Relaxed structures from a DFT study of an adlayer of Al(CH3) on Al-terminated Al3Ta(110)

They can include metastable forms and reference structures, such as a clean host or a free molecule. Learned potentials proposed many of the starting structures, and made any amorphous part.

A slab (Al84C18H54Ta18), relaxed in rev-vdW-DF2 with the first 48 atoms held:
174
Lattice="10.8783 0 0 -2.7196 12.8247 0 0 0 27.5" pbc="T T F"
Al 1.36 2.138 6
Al 4.079 2.138 6
Al 6.799 2.138 6
Al 9.518 2.138 6
Al -1.36 6.412 6
Al 1.36 6.412 6
Al 4.079 6.412 6
Al 6.799 6.412 6
Al -1.36 10.687 6
Al 1.36 10.687 6
Al 4.079 10.687 6
Al 6.799 10.687 6
Al 0 0 7.36
Ta 2.72 0 7.36
Al 5.439 0 7.36
Ta 8.159 0 7.36
Ta 0 4.275 7.36
Al 2.72 4.275 7.36
Ta 5.439 4.275 7.36
Al 8.159 4.275 7.36
Al 0 8.55 7.36
Ta 2.72 8.55 7.36
Al 5.439 8.55 7.36
Ta 8.159 8.55 7.36
Al 1.36 2.138 8.72
Al 4.079 2.138 8.72
Al 6.799 2.138 8.72
Al 9.518 2.138 8.72
Al -1.36 6.412 8.72
Al 1.36 6.412 8.72
Al 4.079 6.412 8.72
Al 6.799 6.412 8.72
Al -1.36 10.687 8.72
Al 1.36 10.687 8.72
Al 4.079 10.687 8.72
Al 6.799 10.687 8.72
Ta 0 0 10.079
Al 2.72 0 10.079
Ta 5.439 0 10.079
Al 8.159 0 10.079
Al 0 4.275 10.079
Ta 2.72 4.275 10.079
Al 5.439 4.275 10.079
Ta 8.159 4.275 10.079
Ta 0 8.55 10.079
Al 2.72 8.55 10.079
Ta 5.439 8.55 10.079
Al 8.159 8.55 10.079
Al 1.358 2.127 11.37
Al 4.088 2.123 11.431
Al 6.808 2.133 11.386
Al 9.518 2.137 11.449
Al 1.354 6.419 11.399
Al 4.086 6.426 11.433
Al 6.813 6.427 11.4
Al -1.378 10.7 11.442
Al 1.362 10.688 11.425
Al 4.078 10.685 11.444
Al 9.513 6.404 11.479
Al 6.791 10.69 11.471
Ta 5.49 4.277 12.75
Ta 8.131 0.013 12.792
Ta 0.026 4.274 12.759
Al -0.028 8.597 12.779
Ta 2.697 8.553 12.826
Ta 8.153 8.569 12.789
Ta -0.023 12.796 12.807
Al 5.419 0.027 12.923
Al 2.763 4.221 12.946
Al 8.213 4.266 12.923
Al 5.435 8.561 12.948
Al 10.858 0.009 12.975
Al 1.326 2.15 13.961
Al 6.756 2.19 14.049
Al 1.423 6.271 13.997
Al 4.066 2.152 14.132
Al 4.125 6.319 14.117
Al 6.828 6.371 14.078
Al 1.391 10.694 14.145
Al 9.465 2.098 14.181
Al -1.378 10.713 14.197
Al 4.041 10.684 14.186
Al -1.302 6.548 14.274
Al 6.758 10.848 14.262
Al 0.644 8.33 15.396
Al 7.476 8.578 15.429
Al 7.547 0.099 15.488
Al -0.468 4.265 15.54
Al 5.567 4.283 15.527
Al 2.868 0.213 15.607
Al 3.292 8.35 15.559
H 3.041 4.401 15.956
Al 5.274 1.476 16.421
Al 7.894 3.082 16.434
Al 8.142 5.669 16.431
Al 5.473 7.093 16.446
Al 2.657 11.614 16.441
Al 5.318 9.789 16.539
H 0.655 1.281 16.56
H 2.084 2.441 16.632
Al 8.271 10.942 16.605
C 3.885 4.353 16.673
Al 0.153 10.576 16.71
C 1.709 1.424 16.848
H 9.368 0.903 17.084
H 2.352 6.571 17.105
C 2.032 7.624 17.137
H -1.434 8.381 17.085
C 8.485 0.256 17.273
H 3.741 3.476 17.312
H 3.808 5.22 17.338
C 8.47 8.861 17.255
H 0.985 7.586 17.493
H 7.785 8.11 17.677
H 6.097 12.146 17.723
H 7.731 0.7 17.936
H 1.879 1.144 17.896
Al 0.406 3.385 17.854
H 2.574 8.141 17.948
H 8.593 9.517 18.134
H 0.068 0.117 18.34
H 6.792 3.771 18.259
C 8.856 5.986 18.293
H -1.238 6.754 18.277
C 4.841 1.638 18.393
C 5.429 6.628 18.408
C 2.9 11.394 18.42
C 8.345 11.853 18.393
H 3.848 1.184 18.54
C 5.551 9.85 18.545
H 9.359 5.06 18.619
H 5.647 5.566 18.592
C 7.55 3.101 18.696
C 0.258 9.986 18.665
H 3.799 11.941 18.733
H 4.797 2.667 18.775
H 4.421 6.828 18.811
H 1.207 9.467 18.836
H 3.006 10.366 18.778
Al 9.342 2.02 18.889
H 2.163 5.076 18.879
H -0.574 9.325 18.938
H 6.505 9.403 18.852
H -1.557 11.677 18.865
H 2.05 11.847 18.944
H 5.531 1.068 19.027
H 6.134 7.226 19
H 4.758 9.222 18.979
H 5.471 10.83 19.027
H 8.128 6.255 19.073
H 7.584 11.468 19.086
C 1.607 4.19 19.216
H 6.967 2.367 19.264
H 0.231 10.9 19.276
H 8.044 3.78 19.419
H 2.339 3.446 19.573
H 0.995 4.488 20.084
H 0.669 7.005 20.387
H 8.178 0.379 20.546
C 9.039 1.067 20.589
H 9.918 0.485 20.901
H -1.033 7.235 20.853
C 0.006 7.467 21.137
H 2.955 9.364 21.159
H -2.082 10.333 21.31
H 8.829 1.801 21.386
Al 0.353 9.396 21.363
H 2.398 11.025 21.46
H -0.931 11.661 21.591
C 2.209 9.967 21.703
C -1.142 10.603 21.819
H 0.203 6.939 22.087
H 2.435 9.844 22.777
H -1.35 10.554 22.903

A slab (Al84C18H54Ta18), relaxed in rev-vdW-DF2 with the first 48 atoms held:
174
Lattice="10.8783 0 0 -2.7196 12.8247 0 0 0 27.5" pbc="T T F"
Al 1.36 2.138 6
Al 4.079 2.138 6
Al 6.799 2.138 6
Al 9.518 2.138 6
Al -1.36 6.412 6
Al 1.36 6.412 6
Al 4.079 6.412 6
Al 6.799 6.412 6
Al -1.36 10.687 6
Al 1.36 10.687 6
Al 4.079 10.687 6
Al 6.799 10.687 6
Al 0 0 7.36
Ta 2.72 0 7.36
Al 5.439 0 7.36
Ta 8.159 0 7.36
Ta 0 4.275 7.36
Al 2.72 4.275 7.36
Ta 5.439 4.275 7.36
Al 8.159 4.275 7.36
Al 0 8.55 7.36
Ta 2.72 8.55 7.36
Al 5.439 8.55 7.36
Ta 8.159 8.55 7.36
Al 1.36 2.138 8.72
Al 4.079 2.138 8.72
Al 6.799 2.138 8.72
Al 9.518 2.138 8.72
Al -1.36 6.412 8.72
Al 1.36 6.412 8.72
Al 4.079 6.412 8.72
Al 6.799 6.412 8.72
Al -1.36 10.687 8.72
Al 1.36 10.687 8.72
Al 4.079 10.687 8.72
Al 6.799 10.687 8.72
Ta 0 0 10.079
Al 2.72 0 10.079
Ta 5.439 0 10.079
Al 8.159 0 10.079
Al 0 4.275 10.079
Ta 2.72 4.275 10.079
Al 5.439 4.275 10.079
Ta 8.159 4.275 10.079
Ta 0 8.55 10.079
Al 2.72 8.55 10.079
Ta 5.439 8.55 10.079
Al 8.159 8.55 10.079
Al 4.073 2.124 11.418
Al 6.798 2.137 11.373
Al 9.532 2.141 11.404
Al 4.074 6.422 11.411
Al 6.803 6.429 11.399
Al -1.358 10.684 11.445
Al 1.35 10.677 11.435
Al 4.071 10.684 11.408
Al 6.806 10.688 11.425
Al 1.354 2.135 11.499
Al -1.346 6.417 11.472
Al 1.352 6.412 11.491
Ta 8.139 -0.001 12.738
Ta 5.445 4.288 12.728
Ta -0.001 12.797 12.744
Ta -0.014 4.271 12.812
Ta 2.725 8.547 12.78
Ta 8.157 8.577 12.75
Al 0.022 0.016 12.944
Al 5.412 0.004 12.899
Al 8.169 4.3 12.915
Al 5.448 8.575 12.92
Al 2.699 4.275 12.98
Al -0.002 8.537 12.984
Al 6.748 2.195 14.008
Al 9.439 2.063 14.057
Al 4.087 2.176 14.075
Al 4.09 6.342 14.089
Al 6.782 6.398 14.064
Al 4.077 10.729 14.115
Al 9.482 6.488 14.241
Al 1.39 10.602 14.175
Al -1.368 10.701 14.203
Al 6.768 10.83 14.151
Al 1.366 2.21 14.344
Al 1.367 6.385 14.321
Al 3.196 0.037 15.33
Al 7.582 8.649 15.329
Al 7.696 0.149 15.363
Al -0.742 4.148 15.422
Al 3.365 8.514 15.355
Al 5.687 4.241 15.473
H 3.189 4.429 15.934
Al 10.638 0.885 16.088
Al 5.445 1.431 16.321
Al 5.467 7.138 16.348
Al -0.004 7.55 16.436
Al 7.945 2.896 16.529
Al 7.911 5.492 16.463
Al 5.451 9.886 16.532
Al 0.006 10.147 16.522
Al 2.743 11.601 16.467
C 4.017 4.089 16.591
Al 8.22 11.192 16.608
H 3.75 3.082 16.925
Al 2.647 6.439 16.878
H 2.251 9.51 16.927
H -0.307 5.36 16.998
C 2.696 0.221 17.224
C 0.181 4.396 17.244
H 8.726 7.543 17.189
C 8.297 8.553 17.162
C 5.45 12.629 17.241
Al 1.266 2.649 17.259
C 2.616 8.524 17.277
H 2.843 1.284 17.458
H 4.101 4.682 17.507
H 1.167 4.796 17.534
H 6.432 12.276 17.549
H -1.033 12.751 17.518
H -1.802 9.2 17.57
H 4.767 11.86 17.596
H 7.896 0.668 17.849
H 1.768 8.214 17.897
H 7.5 8.531 17.91
H 0.663 12.549 17.907
H 3.448 8.716 17.956
H 9.732 1.016 18.181
C -0.148 1.45 18.21
H -0.35 4.129 18.166
C 5.293 1.804 18.295
C 5.412 6.831 18.327
H 5.321 2.876 18.523
C 8.112 5.707 18.467
C -0.1 7.193 18.493
C 2.789 11.517 18.517
C 8.068 2.804 18.561
H 5.399 5.767 18.59
C 5.452 9.861 18.583
C 0.083 10.199 18.571
H 4.355 1.41 18.697
C 8.159 11.24 18.666
H 0.475 0.767 18.79
H -0.307 2.332 18.841
H 9.035 5.248 18.824
H -0.112 6.164 18.849
H 4.565 7.31 18.817
H 6.306 7.261 18.779
H -1.026 7.654 18.845
H 6.095 1.32 18.859
H 8.942 3.354 18.916
C 2.617 5.992 18.869
H 8.106 6.728 18.85
H 1.016 9.743 18.911
H 2.851 10.503 18.919
H 3.627 12.081 18.937
C 2.175 2.852 19.047
H 7.194 3.318 18.967
H 7.286 5.181 18.95
H 6.303 9.292 18.971
H 4.566 9.39 19.021
H -0.727 9.624 19.026
H 5.517 10.853 19.038
H 0.038 11.199 19.006
H 1.895 11.971 18.954
H 8.102 1.825 19.051
H 3.151 3.336 19.112
H 0.691 7.692 19.065
H 8.131 10.239 19.109
H -1.817 11.726 19.051
H 7.308 11.793 19.077
H 3.463 5.385 19.204
H 1.714 5.493 19.226
H 2.672 6.944 19.42
H 2.269 1.856 19.507
H 1.483 3.426 19.689

A slab (Al84C18H54Ta18), relaxed in rev-vdW-DF2 with the first 48 atoms held:
174
Lattice="10.8783 0 0 -2.7196 12.8247 0 0 0 27.5" pbc="T T F"
Al 1.36 2.138 6
Al 4.079 2.138 6
Al 6.799 2.138 6
Al 9.518 2.138 6
Al -1.36 6.412 6
Al 1.36 6.412 6
Al 4.079 6.412 6
Al 6.799 6.412 6
Al -1.36 10.687 6
Al 1.36 10.687 6
Al 4.079 10.687 6
Al 6.799 10.687 6
Al 0 0 7.36
Ta 2.72 0 7.36
Al 5.439 0 7.36
Ta 8.159 0 7.36
Ta 0 4.275 7.36
Al 2.72 4.275 7.36
Ta 5.439 4.275 7.36
Al 8.159 4.275 7.36
Al 0 8.55 7.36
Ta 2.72 8.55 7.36
Al 5.439 8.55 7.36
Ta 8.159 8.55 7.36
Al 1.36 2.138 8.72
Al 4.079 2.138 8.72
Al 6.799 2.138 8.72
Al 9.518 2.138 8.72
Al -1.36 6.412 8.72
Al 1.36 6.412 8.72
Al 4.079 6.412 8.72
Al 6.799 6.412 8.72
Al -1.36 10.687 8.72
Al 1.36 10.687 8.72
Al 4.079 10.687 8.72
Al 6.799 10.687 8.72
Ta 0 0 10.079
Al 2.72 0 10.079
Ta 5.439 0 10.079
Al 8.159 0 10.079
Al 0 4.275 10.079
Ta 2.72 4.275 10.079
Al 5.439 4.275 10.079
Ta 8.159 4.275 10.079
Ta 0 8.55 10.079
Al 2.72 8.55 10.079
Ta 5.439 8.55 10.079
Al 8.159 8.55 10.079
Al 1.354 2.117 11.428
Al 4.09 2.12 11.436
Al 6.805 2.131 11.407
Al 9.522 2.133 11.428
Al 1.352 6.422 11.395
Al 4.082 6.427 11.438
Al 6.809 6.429 11.421
Al -1.378 10.701 11.441
Al 1.363 10.691 11.434
Al 4.073 10.685 11.44
Al 9.51 6.416 11.471
Al 6.793 10.69 11.482
Ta 0.011 4.286 12.733
Ta 5.478 4.274 12.748
Ta 8.142 0.005 12.762
Al -0.047 8.62 12.768
Ta 2.683 8.556 12.818
Ta 8.138 8.577 12.768
Ta 0.007 12.789 12.808
Al 5.439 0.028 12.919
Al 2.749 4.213 12.931
Al 5.428 8.553 12.944
Al -2.709 12.81 12.945
Al 8.2 4.274 12.953
Al 1.369 6.273 13.995
Al 9.482 2.013 14.146
Al 4.098 2.139 14.145
Al 1.365 2.18 14.081
Al 6.785 2.204 14.098
Al 4.096 6.303 14.124
Al 6.793 6.358 14.119
Al -1.349 6.602 14.245
Al -1.381 10.707 14.22
Al 1.371 10.739 14.181
Al 4.051 10.684 14.184
Al 6.778 10.82 14.308
Al -0.671 4.255 15.383
Al 0.638 8.364 15.363
Al 7.606 0.081 15.454
Al 3.29 8.375 15.521
Al 7.525 8.503 15.47
Al 5.593 4.28 15.564
Al 2.817 0.251 15.658
H 3.074 3.764 16.063
Al 0.18 1.747 16.335
Al 5.408 1.464 16.43
Al 8.098 2.922 16.517
Al 8.006 5.573 16.502
Al 5.392 7.073 16.462
Al 2.683 11.59 16.49
Al -2.512 11.876 16.536
Al 5.354 9.758 16.555
C 3.864 4.253 16.665
Al 0.07 10.577 16.685
H 3.509 5.261 16.902
H 2.316 6.703 17.118
C 1.976 7.749 17.091
C 8.626 8.557 17.113
H -1.839 9.574 17.084
H -1.411 7.857 17.212
C 8.324 0.043 17.309
H 9.293 0.544 17.427
H 0.938 7.702 17.474
C 2.643 0.918 17.602
H 3.948 3.726 17.623
H 2.716 2.016 17.674
H 5.745 11.846 17.671
H 2.512 8.312 17.873
H 7.623 0.516 18.005
H 0.517 5.479 18.043
H 8.031 8.516 18.03
H 1.715 0.596 18.091
H 3.455 0.479 18.199
C 5.531 2.053 18.367
C 5.108 6.514 18.371
C 8.623 2.865 18.489
H 5.886 3.087 18.467
H 5.352 5.454 18.528
C 8.186 5.921 18.47
C 2.847 11.445 18.492
C 8.235 11.542 18.528
H 4.048 6.654 18.639
C 5.443 9.704 18.566
C 0.15 10.06 18.637
Al 0.325 2.949 18.698
H 9.28 3.743 18.67
H 9.079 1.923 18.822
H 4.54 2.013 18.837
H 9.248 5.921 18.76
H 7.761 6.871 18.797
H 1.044 9.46 18.832
H 8.011 10.508 18.812
H 3.786 11.901 18.823
C 0.859 4.841 18.872
H 1.961 4.901 18.9
H 4.572 9.144 18.936
H 6.335 9.135 18.865
H -0.757 9.499 18.892
H 2.821 10.426 18.891
H 6.189 1.406 18.963
H 7.671 5.14 19.042
H -1.711 11.819 19.035
H 2.031 12.007 18.968
H 7.444 12.175 18.95
H 5.704 7.106 19.073
H 5.472 10.656 19.108
H 7.793 3.044 19.186
H 0.197 10.993 19.214
H 0.487 5.271 19.817
H 0.067 0.891 20.348
C 0.52 1.89 20.349
H 1.76 7.483 20.407
H 1.592 1.768 20.584
H -1.578 7.675 20.698
H 2.779 8.876 20.861
C 1.872 8.308 21.131
H 8.548 9.252 21.051
H 0.072 2.467 21.176
C -1.512 8.57 21.337
Al 0.258 9.443 21.262
H 1.351 11.797 21.494
H -0.424 11.938 21.587
C 0.437 11.312 21.874
H 2.085 7.834 22.106
H -1.732 8.236 22.367
H 0.496 11.353 22.976

A slab (Al84C18H54Ta18), relaxed in rev-vdW-DF2 with the first 48 atoms held:
174
Lattice="10.8783 0 0 -2.7196 12.8247 0 0 0 27.5" pbc="T T F"
Al 1.36 2.138 6
Al 4.079 2.138 6
Al 6.799 2.138 6
Al 9.518 2.138 6
Al -1.36 6.412 6
Al 1.36 6.412 6
Al 4.079 6.412 6
Al 6.799 6.412 6
Al -1.36 10.687 6
Al 1.36 10.687 6
Al 4.079 10.687 6
Al 6.799 10.687 6
Al 0 0 7.36
Ta 2.72 0 7.36
Al 5.439 0 7.36
Ta 8.159 0 7.36
Ta 0 4.275 7.36
Al 2.72 4.275 7.36
Ta 5.439 4.275 7.36
Al 8.159 4.275 7.36
Al 0 8.55 7.36
Ta 2.72 8.55 7.36
Al 5.439 8.55 7.36
Ta 8.159 8.55 7.36
Al 1.36 2.138 8.72
Al 4.079 2.138 8.72
Al 6.799 2.138 8.72
Al 9.518 2.138 8.72
Al -1.36 6.412 8.72
Al 1.36 6.412 8.72
Al 4.079 6.412 8.72
Al 6.799 6.412 8.72
Al -1.36 10.687 8.72
Al 1.36 10.687 8.72
Al 4.079 10.687 8.72
Al 6.799 10.687 8.72
Ta 0 0 10.079
Al 2.72 0 10.079
Ta 5.439 0 10.079
Al 8.159 0 10.079
Al 0 4.275 10.079
Ta 2.72 4.275 10.079
Al 5.439 4.275 10.079
Ta 8.159 4.275 10.079
Ta 0 8.55 10.079
Al 2.72 8.55 10.079
Ta 5.439 8.55 10.079
Al 8.159 8.55 10.079
Al 4.073 2.124 11.418
Al 6.798 2.138 11.374
Al 9.532 2.142 11.404
Al 4.074 6.422 11.41
Al 6.803 6.429 11.399
Al -1.358 10.685 11.445
Al 1.35 10.678 11.435
Al 4.071 10.685 11.408
Al 6.806 10.689 11.425
Al 1.354 2.136 11.499
Al -1.346 6.418 11.472
Al 1.352 6.412 11.491
Ta 8.14 0 12.739
Ta 5.446 4.289 12.728
Ta -0.001 12.798 12.743
Ta -0.013 4.273 12.813
Ta 2.725 8.548 12.78
Ta 8.157 8.578 12.751
Al 0.023 0.019 12.945
Al 5.412 0.005 12.899
Al 8.169 4.301 12.915
Al 5.448 8.575 12.92
Al 2.7 4.276 12.981
Al -0.002 8.539 12.984
Al 6.747 2.196 14.008
Al 9.44 2.065 14.058
Al 4.086 2.176 14.075
Al 4.091 6.343 14.088
Al 6.782 6.398 14.065
Al 4.076 10.73 14.115
Al 9.482 6.49 14.241
Al 1.39 10.604 14.175
Al -1.368 10.703 14.202
Al 6.768 10.832 14.152
Al 1.367 2.214 14.347
Al 1.367 6.385 14.321
Al 3.192 0.037 15.331
Al 7.579 8.65 15.329
Al 7.692 0.149 15.363
Al -0.742 4.153 15.424
Al 3.365 8.513 15.354
Al 5.684 4.242 15.474
H 3.182 4.428 15.928
Al 10.637 0.889 16.091
Al 5.444 1.433 16.321
Al 5.465 7.138 16.349
Al -0.001 7.554 16.436
Al 7.944 2.899 16.529
Al 7.909 5.494 16.464
Al 5.45 9.889 16.53
Al 0.005 10.15 16.521
Al 2.743 11.602 16.468
C 4.009 4.091 16.587
Al 8.221 11.196 16.607
H 3.745 3.084 16.923
Al 2.646 6.441 16.881
H 2.249 9.511 16.92
H -0.308 5.364 17.004
C 2.697 0.228 17.226
C 0.179 4.4 17.248
H 8.728 7.545 17.187
C 8.297 8.554 17.16
C 5.451 12.633 17.24
Al 1.264 2.653 17.263
C 2.616 8.527 17.277
H 2.844 1.292 17.455
H 4.091 4.686 17.502
H 1.165 4.799 17.54
H 6.434 12.281 17.546
H -1.031 12.757 17.523
H -1.804 9.204 17.567
H 4.768 11.865 17.6
H 7.899 0.674 17.846
H 1.77 8.222 17.902
H 7.502 8.531 17.91
H 0.666 12.56 17.909
H 3.45 8.724 17.953
H 9.733 1.019 18.187
C -0.147 1.453 18.218
H -0.352 4.131 18.169
C 5.293 1.809 18.295
C 5.41 6.833 18.328
H 5.321 2.882 18.521
C 8.111 5.711 18.468
C -0.1 7.198 18.494
C 2.791 11.521 18.518
C 8.066 2.808 18.563
H 5.396 5.769 18.591
C 5.453 9.864 18.581
C 0.083 10.206 18.569
H 4.355 1.416 18.698
C 8.158 11.243 18.664
H 0.476 0.771 18.797
H 9.034 5.252 18.825
H 4.563 7.314 18.816
H 6.305 7.263 18.78
H -1.026 7.661 18.844
H 6.095 1.325 18.859
H -0.306 2.335 18.85
H 8.942 3.356 18.918
C 2.617 5.997 18.872
H -0.114 6.17 18.853
H 8.106 6.732 18.851
H 1.016 9.749 18.91
H 2.854 10.507 18.921
H 3.628 12.087 18.937
H 7.194 3.324 18.969
H 7.285 5.186 18.953
H 6.303 9.294 18.967
H 4.567 9.392 19.019
H -0.727 9.631 19.025
H 5.517 10.855 19.038
H 0.038 11.206 19.003
H 1.896 11.974 18.955
H 8.099 1.829 19.053
C 2.176 2.858 19.05
H 3.153 3.342 19.114
H 0.69 7.697 19.066
H 8.13 10.243 19.108
H -1.818 11.728 19.05
H 7.308 11.796 19.076
H 3.461 5.389 19.208
H 1.713 5.5 19.232
H 2.674 6.951 19.42
H 2.271 1.862 19.511
H 1.486 3.431 19.693

A slab (Al66Ta18), relaxed in rev-vdW-DF2 with the first 48 atoms held:
84
Lattice="10.8783 0 0 -2.7196 12.8247 0 0 0 27.5" pbc="T T F"
Al 1.36 2.138 6
Al 4.079 2.138 6
Al 6.799 2.138 6
Al 9.518 2.138 6
Al -1.36 6.412 6
Al 1.36 6.412 6
Al 4.079 6.412 6
Al 6.799 6.412 6
Al -1.36 10.687 6
Al 1.36 10.687 6
Al 4.079 10.687 6
Al 6.799 10.687 6
Al 0 0 7.36
Ta 2.72 0 7.36
Al 5.439 0 7.36
Ta 8.159 0 7.36
Ta 0 4.275 7.36
Al 2.72 4.275 7.36
Ta 5.439 4.275 7.36
Al 8.159 4.275 7.36
Al 0 8.55 7.36
Ta 2.72 8.55 7.36
Al 5.439 8.55 7.36
Ta 8.159 8.55 7.36
Al 1.36 2.138 8.72
Al 4.079 2.138 8.72
Al 6.799 2.138 8.72
Al 9.518 2.138 8.72
Al -1.36 6.412 8.72
Al 1.36 6.412 8.72
Al 4.079 6.412 8.72
Al 6.799 6.412 8.72
Al -1.36 10.687 8.72
Al 1.36 10.687 8.72
Al 4.079 10.687 8.72
Al 6.799 10.687 8.72
Ta 0 0 10.079
Al 2.72 0 10.079
Ta 5.439 0 10.079
Al 8.159 0 10.079
Al 0 4.275 10.079
Ta 2.72 4.275 10.079
Al 5.439 4.275 10.079
Ta 8.159 4.275 10.079
Ta 0 8.55 10.079
Al 2.72 8.55 10.079
Ta 5.439 8.55 10.079
Al 8.159 8.55 10.079
Al 1.36 2.137 11.411
Al 4.079 2.138 11.412
Al 6.799 2.138 11.411
Al 9.518 2.137 11.413
Al -1.36 6.412 11.411
Al 1.36 6.412 11.413
Al 4.079 6.412 11.411
Al 6.799 6.412 11.413
Al -1.36 10.687 11.413
Al 1.36 10.687 11.411
Al 4.079 10.687 11.413
Al 6.799 10.687 11.411
Ta 2.72 0 12.789
Ta 8.159 0 12.789
Ta 0 4.275 12.789
Ta 5.439 4.275 12.789
Ta 2.72 8.55 12.789
Ta 8.159 8.55 12.789
Al 0 0 13.004
Al 5.439 0 13.004
Al 2.72 4.275 13.004
Al 8.159 4.275 13.004
Al 0 8.549 13.004
Al 5.439 8.55 13.004
Al 1.36 2.137 14.05
Al 4.08 2.137 14.05
Al 6.799 2.138 14.05
Al 9.519 2.137 14.05
Al 4.079 6.412 14.05
Al 6.799 6.412 14.05
Al -1.36 10.687 14.05
Al 1.36 10.687 14.05
Al 6.799 10.687 14.05
Al -1.36 6.412 14.05
Al 1.36 6.412 14.05
Al 4.08 10.687 14.05
